Relaxed structures: Pm-3m Fe4N(110) on Pm-3m RuAl(110)

2 cells of Fe4N(110) on 3 of RuAl(110), with [1-10] along [1-11]; the film is strained by −3.7% and −3.7% in the plane and +4.1% along its normal. The learned potential PET-MAD placed the film on the substrate, for up to three pairs of terminations. DFT then relaxed up to 6 Å on each side of the interface, with the rest of the substrate held and the rest of the film rigid, and the same atoms of each slab alone.

The interface (18 Al, 40 Fe, 10 N and 18 Ru atoms), relaxed in r2SCAN+rVV10:
86
Lattice="2.9786 4.2124 0 -5.9573 4.2124 0 0 0 38.4" pbc="T T F"
Ru -2.975 2.103 6.655
Ru 0.003 2.103 6.655
Al -4.465 4.21 6.688
Al -1.486 4.21 6.688
Al 1.493 4.21 6.688
Ru -2.975 6.316 6.655
Al -1.487 2.102 8.727
Al -4.466 6.315 8.727
Al -1.487 6.315 8.727
Ru -2.977 4.208 8.761
Ru 0.002 4.208 8.761
Ru -2.977 8.421 8.761
Ru -2.977 2.105 10.83
Ru 0.002 2.105 10.83
Al -4.467 4.211 10.846
Al -1.488 4.211 10.846
Al 1.491 4.211 10.846
Ru -2.977 6.317 10.83
Al -1.494 2.096 12.935
Ru -5.942 4.214 12.948
Ru -0.01 4.205 12.948
Al -4.457 6.324 12.935
Ru -2.976 4.21 12.963
Al -1.487 6.316 12.951
Ru 0.004 2.103 15.034
Al 1.493 4.209 15.02
Ru -2.961 2.11 15.054
Al -4.471 4.198 15.079
Al -1.478 4.22 15.079
Ru -2.99 6.308 15.055
Al 1.395 2.044 17.104
Al -1.386 2.159 17.103
Al -1.485 6.314 17.078
Ru 2.89 4.145 17.226
Ru 0.097 4.272 17.228
Ru -2.974 4.207 17.274
Fe -2.821 2.309 19.119
Fe -3.129 6.112 19.119
Fe -4.652 4.169 19.231
Fe -1.294 4.246 19.233
Fe 1.495 4.209 19.537
Fe 0.004 2.106 19.588
N 0.021 5.173 20.466
N -2.98 7.472 20.467
Fe -2.982 4.196 20.943
Fe -1.5 6.298 20.942
Fe -2.011 1.946 21.834
Fe -3.929 6.5 21.832
Fe -0.504 4.064 21.873
Fe -5.401 4.354 21.885
N -1.461 3.154 23.285
Fe -2.931 4.254 23.315
N -4.441 5.302 23.285
Fe 0.023 2.115 23.44
Fe -1.446 6.354 23.389
Fe 1.514 4.227 23.466
Fe -2.203 2.126 24.733
Fe -5.182 4.232 24.733
Fe -0.714 4.232 24.733
Fe -3.693 6.338 24.733
Fe 0.031 2.126 26.128
Fe -2.948 4.232 26.128
Fe 1.52 4.232 26.128
N 0.031 5.285 26.128
Fe -1.459 6.338 26.128
N -2.948 7.391 26.128
Fe -2.203 2.126 27.523
Fe -5.182 4.232 27.523
Fe -0.714 4.232 27.523
Fe -3.693 6.338 27.523
Fe 0.031 2.126 28.917
N -1.459 3.179 28.917
Fe -2.948 4.232 28.917
Fe 1.52 4.232 28.917
N -4.437 5.285 28.917
Fe -1.459 6.338 28.917
Fe -2.203 2.126 30.312
Fe -5.182 4.232 30.312
Fe -0.714 4.232 30.312
Fe -3.693 6.338 30.312
Fe 0.031 2.126 31.707
Fe -2.948 4.232 31.707
Fe 1.52 4.232 31.707
N 0.031 5.285 31.707
Fe -1.459 6.338 31.707
N -2.948 7.391 31.707

The strained slab of Pm-3m Fe4N(110) alone (40 Fe and 10 N atoms), relaxed in r2SCAN+rVV10:
50
Lattice="2.9786 4.2124 0 -5.9573 4.2124 0 0 0 25.6" pbc="T T F"
Fe -2.078 2.081 6.53
Fe -0.753 3.954 6.528
Fe -5.057 4.187 6.53
Fe -3.732 6.06 6.528
Fe 0.073 1.963 7.843
Fe -2.905 4.069 7.843
N 0.073 5.122 7.816
N -2.905 7.229 7.816
Fe 1.562 4.068 7.887
Fe -1.417 6.175 7.887
Fe -2.165 1.958 9.275
Fe -5.143 4.064 9.275
Fe -0.668 4.074 9.274
Fe -3.647 6.18 9.274
Fe 0.074 1.964 10.672
N -1.416 3.016 10.684
Fe -2.905 4.07 10.672
Fe 1.563 4.07 10.684
N -4.395 5.123 10.684
Fe -1.416 6.176 10.684
Fe -2.161 1.964 12.103
Fe -5.139 4.07 12.103
Fe -0.671 4.07 12.103
Fe -3.65 6.176 12.103
Fe 0.073 1.964 13.497
Fe -2.905 4.07 13.497
Fe 1.563 4.07 13.497
N 0.073 5.123 13.497
Fe -1.416 6.176 13.497
N -2.905 7.229 13.497
Fe -2.161 1.964 14.892
Fe -5.139 4.07 14.892
Fe -0.671 4.07 14.892
Fe -3.65 6.176 14.892
Fe 0.073 1.964 16.287
N -1.416 3.017 16.287
Fe -2.905 4.07 16.287
Fe 1.563 4.07 16.287
N -4.395 5.123 16.287
Fe -1.416 6.176 16.287
Fe -2.161 1.964 17.681
Fe -5.139 4.07 17.681
Fe -0.671 4.07 17.681
Fe -3.65 6.176 17.681
Fe 0.073 1.964 19.076
Fe -2.905 4.07 19.076
Fe 1.563 4.07 19.076
N 0.073 5.123 19.076
Fe -1.416 6.176 19.076
N -2.905 7.229 19.076

The interface (18 Al, 40 Fe, 10 N and 18 Ru atoms), relaxed in r2SCAN+rVV10:
86
Lattice="2.9786 4.2124 0 -5.9573 4.2124 0 0 0 38.4" pbc="T T F"
Ru -2.975 2.103 6.621
Ru 0.003 2.103 6.621
Ru -2.975 6.316 6.621
Al -4.465 4.21 6.654
Al -1.486 4.21 6.654
Al 1.493 4.21 6.654
Al -1.487 2.102 8.693
Ru -2.977 4.208 8.727
Ru 0.002 4.208 8.727
Al -4.466 6.315 8.693
Al -1.487 6.315 8.693
Ru -2.977 8.421 8.727
Ru -2.977 2.105 10.796
Ru 0.002 2.105 10.796
Al -4.467 4.211 10.812
Al -1.488 4.211 10.812
Al 1.491 4.211 10.812
Ru -2.977 6.317 10.796
Al -1.503 2.101 12.895
Ru -5.916 4.217 12.914
Ru -3.001 4.197 12.944
Ru -0.008 4.211 12.914
Al -4.439 6.341 12.89
Al -1.496 6.293 12.908
Al 1.518 4.203 14.94
Ru -2.99 2.13 15.039
Ru 0.011 2.101 14.967
Al -1.497 4.225 15.043
Ru -2.967 6.295 15.034
Al -4.476 4.192 15.106
Al -1.387 2.221 16.948
Al 1.447 2.052 16.971
Ru 0.094 4.292 17.079
Al -1.538 6.306 17.126
Ru 2.826 4.173 17.208
Ru -2.988 4.208 17.447
N -0.716 1.064 18.992
N -3.683 3.24 19.121
Fe -2.358 1.96 19.176
Fe -0.886 4.191 19.221
Fe -4.985 4.516 19.339
Fe -3.474 6.506 19.275
Fe -0.041 2.206 20.435
Fe 1.505 4.243 20.417
Fe -2.887 4.256 20.512
Fe -1.393 6.388 20.556
Fe -3.676 6.4 21.848
Fe -2.211 2.115 21.918
N 0.768 3.198 21.872
Fe -0.738 4.219 21.947
Fe -5.187 4.284 21.896
N -2.2 5.321 21.927
Fe 0.03 2.129 23.294
Fe 1.511 4.242 23.302
Fe -2.969 4.273 23.315
Fe -1.462 6.37 23.325
N -0.718 1.098 24.72
Fe -2.208 2.151 24.72
N -3.697 3.204 24.72
Fe -5.186 4.257 24.72
Fe -0.718 4.257 24.72
Fe -3.697 6.363 24.72
Fe 0.026 2.151 26.115
Fe -2.952 4.257 26.115
Fe 1.516 4.257 26.115
Fe -1.463 6.363 26.115
Fe -2.208 2.151 27.509
N 0.771 3.204 27.509
Fe -5.186 4.257 27.509
Fe -0.718 4.257 27.509
N -2.208 5.31 27.509
Fe -3.697 6.363 27.509
Fe 0.026 2.151 28.904
Fe -2.952 4.257 28.904
Fe 1.516 4.257 28.904
Fe -1.463 6.363 28.904
N -0.718 1.098 30.299
Fe -2.208 2.151 30.299
N -3.697 3.204 30.299
Fe -5.186 4.257 30.299
Fe -0.718 4.257 30.299
Fe -3.697 6.363 30.299
Fe 0.026 2.151 31.694
Fe -2.952 4.257 31.694
Fe 1.516 4.257 31.694
Fe -1.463 6.363 31.694

The strained slab of Pm-3m Fe4N(110) alone (40 Fe and 10 N atoms), relaxed in r2SCAN+rVV10:
50
Lattice="2.9786 4.2124 0 -5.9573 4.2124 0 0 0 25.6" pbc="T T F"
N -0.576 1.091 6.387
Fe -2.062 2.15 6.442
N -3.555 3.197 6.387
Fe -5.04 4.256 6.442
Fe -0.573 4.255 6.85
Fe -3.552 6.361 6.85
Fe 0.151 2.119 7.85
Fe -2.827 4.226 7.85
Fe 1.677 4.278 7.852
Fe -1.301 6.384 7.852
Fe -2.065 2.145 9.239
Fe -5.044 4.251 9.239
N 0.914 3.198 9.287
Fe -0.576 4.251 9.268
N -2.065 5.304 9.287
Fe -3.554 6.357 9.268
Fe 0.166 2.14 10.685
Fe -2.813 4.247 10.685
Fe 1.662 4.255 10.686
Fe -1.317 6.362 10.686
N -0.575 1.092 12.103
Fe -2.065 2.145 12.103
N -3.554 3.198 12.103
Fe -5.043 4.251 12.103
Fe -0.575 4.251 12.103
Fe -3.554 6.357 12.103
Fe 0.169 2.145 13.497
Fe -2.809 4.251 13.497
Fe 1.659 4.251 13.497
Fe -1.32 6.357 13.497
Fe -2.065 2.145 14.892
N 0.914 3.198 14.892
Fe -5.043 4.251 14.892
Fe -0.575 4.251 14.892
N -2.065 5.304 14.892
Fe -3.554 6.357 14.892
Fe 0.169 2.145 16.287
Fe -2.809 4.251 16.287
Fe 1.659 4.251 16.287
Fe -1.32 6.357 16.287
N -0.575 1.092 17.681
Fe -2.065 2.145 17.681
N -3.554 3.198 17.681
Fe -5.043 4.251 17.681
Fe -0.575 4.251 17.681
Fe -3.554 6.357 17.681
Fe 0.169 2.145 19.076
Fe -2.809 4.251 19.076
Fe 1.659 4.251 19.076
Fe -1.32 6.357 19.076

The interface (18 Al, 40 Fe, 10 N and 18 Ru atoms), relaxed in r2SCAN+rVV10:
86
Lattice="2.9786 4.2124 0 -5.9573 4.2124 0 0 0 40.32" pbc="T T F"
Ru -2.975 2.103 7.079
Ru 0.003 2.103 7.079
Al -4.465 4.21 7.113
Al -1.486 4.21 7.113
Al 1.493 4.21 7.113
Ru -2.975 6.316 7.079
Al -1.487 2.102 9.151
Ru -2.977 4.208 9.185
Ru 0.002 4.208 9.185
Al -4.466 6.315 9.151
Al -1.487 6.315 9.151
Ru -2.977 8.421 9.185
Ru -2.977 2.105 11.254
Ru 0.002 2.105 11.254
Al -4.467 4.211 11.27
Al -1.488 4.211 11.27
Al 1.491 4.211 11.27
Ru -2.977 6.317 11.254
Al -4.448 6.323 13.342
Al -1.504 2.093 13.365
Ru -5.945 4.215 13.383
Ru -2.975 4.21 13.389
Ru -0.018 4.205 13.369
Al -1.491 6.32 13.379
Ru 0.041 2.086 15.426
Al 1.439 4.217 15.438
Al -4.437 4.186 15.517
Al -1.488 4.207 15.505
Ru -3.001 6.315 15.501
Ru -0.011 6.312 15.485
Al -1.354 2.16 17.381
Ru 2.862 4.202 17.546
Al -1.562 6.267 17.519
Al -4.493 6.215 17.609
Ru 0.066 4.217 17.704
Ru -2.965 4.115 17.786
Fe -2.707 2.042 19.32
Fe -4.819 3.861 19.489
Fe 1.401 3.786 19.877
Fe -0.223 1.764 20.058
Fe -1.83 5.586 20.284
N -0.128 4.731 20.384
N -3.11 6.939 20.403
Fe -3.021 3.663 20.949
Fe -4.055 5.901 21.675
Fe -0.727 3.615 21.763
Fe 0.665 5.696 21.845
Fe -2.571 7.944 21.904
Fe -1.659 5.8 23.108
N -1.643 2.669 23.212
N -4.625 4.801 23.206
Fe -0.147 1.639 23.318
Fe -3.158 3.708 23.291
Fe 1.337 3.728 23.337
Fe -0.913 3.749 24.631
Fe -3.857 5.848 24.622
Fe 0.582 5.844 24.652
Fe -2.381 7.951 24.655
Fe -0.163 1.627 26.061
Fe -3.142 3.734 26.061
Fe 1.326 3.734 26.061
N -0.163 4.787 26.061
Fe -1.652 5.84 26.061
N -3.142 6.893 26.061
Fe -0.908 3.734 27.456
Fe -3.886 5.84 27.456
Fe 0.582 5.84 27.456
Fe -2.397 7.946 27.456
Fe -0.163 1.627 28.851
N -1.652 2.68 28.851
Fe -3.142 3.734 28.851
Fe 1.326 3.734 28.851
N -4.631 4.787 28.851
Fe -1.652 5.84 28.851
Fe -0.908 3.734 30.246
Fe -3.886 5.84 30.246
Fe 0.582 5.84 30.246
Fe -2.397 7.946 30.246
Fe -0.163 1.627 31.64
Fe -3.142 3.734 31.64
Fe 1.326 3.734 31.64
N -0.163 4.787 31.64
Fe -1.652 5.84 31.64
N -3.142 6.893 31.64
Fe 0.582 5.84 33.035
Fe -2.397 7.946 33.035

The strained slab of Pm-3m Fe4N(110) alone (40 Fe and 10 N atoms), relaxed in r2SCAN+rVV10:
50
Lattice="2.9786 4.2124 0 -5.9573 4.2124 0 0 0 28" pbc="T T F"
Fe -2.516 1.826 7.348
Fe -5.494 3.932 7.348
N -0.522 4.645 8.237
N -3.5 6.751 8.237
Fe 0.971 3.597 8.336
Fe -2.008 5.703 8.336
Fe -0.561 1.431 8.669
Fe -3.539 3.537 8.669
Fe -1.268 3.589 9.663
Fe -4.247 5.696 9.663
Fe 0.178 5.634 9.856
Fe -2.801 7.74 9.856
Fe 0.967 3.591 11.141
Fe -2.012 5.698 11.141
Fe -0.513 1.499 11.213
N -1.989 2.571 11.174
Fe -3.491 3.605 11.213
N -4.967 4.677 11.174
Fe -1.23 3.643 12.566
Fe -4.209 5.75 12.566
Fe 0.249 5.735 12.596
Fe -2.729 7.842 12.596
Fe -0.492 1.528 14
Fe -3.471 3.634 14
Fe 0.997 3.634 14
N -0.492 4.687 14
Fe -1.982 5.74 14
N -3.471 6.793 14
Fe -1.237 3.634 15.395
Fe -4.216 5.74 15.395
Fe 0.252 5.74 15.395
Fe -2.726 7.846 15.395
Fe -0.492 1.528 16.789
N -1.982 2.581 16.789
Fe -3.471 3.634 16.789
Fe 0.997 3.634 16.789
N -4.96 4.687 16.789
Fe -1.982 5.74 16.789
Fe -1.237 3.634 18.184
Fe -4.216 5.74 18.184
Fe 0.252 5.74 18.184
Fe -2.726 7.846 18.184
Fe -0.492 1.528 19.579
Fe -3.471 3.634 19.579
Fe 0.997 3.634 19.579
N -0.492 4.687 19.579
Fe -1.982 5.74 19.579
N -3.471 6.793 19.579
Fe 0.252 5.74 20.974
Fe -2.726 7.846 20.974
